Relaxed crystal structures

CsLa2CuSe4 (Cmcm), relaxed in PBE:
{"group": "Cmcm", "cell": {"a": 4.348, "b": 15.224, "c": 14.893}, "sites": [["Cs", "4c", 0, 0.105, 0.25], ["La", "8f", 0, 0.3656, 0.0605], ["Cu", "4c", 0, 0.8343, 0.25], ["Se", "4a", 0, 0, 0], ["Se", "4c", 0, 0.4198, 0.25], ["Se", "8f", 0, 0.2583, 0.6117]]}

K2Cu2Zr3Se8 (C2/m), relaxed in PBE:
{"group": "C2/m", "cell": {"a": 15.257, "b": 3.873, "c": 14.559, "beta": 114.14}, "sites": [["K", "4i", 0.8423, 0, 0.2086], ["Zr", "2a", 0, 0, 0], ["Zr", "4i", 0.1622, 0, 0.3773], ["Cu", "4i", 0.5566, 0, 0.1967], ["Se", "4i", 0.1522, 0, 0.1863], ["Se", "4i", 0.4035, 0, 0.0516], ["Se", "4i", 0.5305, 0, 0.3498], ["Se", "4i", 0.2, 0, 0.5774]]}

Cu2SiSe3 (Cc), relaxed in PBE:
{"group": "Cc", "cell": {"a": 6.744, "b": 11.831, "c": 6.768, "beta": 108.55}, "sites": [["Cu", "4a", 0.375, 0.2449, 0.625], ["Cu", "4a", 0.3878, 0.4137, 0.1277], ["Si", "4a", 0.359, 0.0848, 0.104], ["Se", "4a", -0.0016, 0.4211, 0.984], ["Se", "4a", 0.0012, 0.0852, 0.0043], ["Se", "4a", 0.4968, 0.2424, 0.0001]]}

Cu3SiSe4 (I-42m), relaxed in PBE:
{"group": "I-42m", "cell": {"a": 5.523, "c": 11.094}, "sites": [["Si", "2a", 0, 0, 0], ["Cu", "2b", 0, 0, 0.5], ["Cu", "4d", 0, 0.5, 0.25], ["Se", "8i", 0.2434, 0.2434, 0.1233]]}

CuScZrSe4 (Imma), relaxed in PBE:
{"group": "Imma", "cell": {"a": 7.74, "b": 7.778, "c": 10.98}, "sites": [["Sc", "4a", 0, 0, 0], ["Zr", "4d", 0.25, 0.25, 0.75], ["Cu", "4e", 0, 0.25, 0.379], ["Se", "8h", 0, 0.995, 0.2487], ["Se", "8i", 0.2434, 0.25, 0.9953]]}
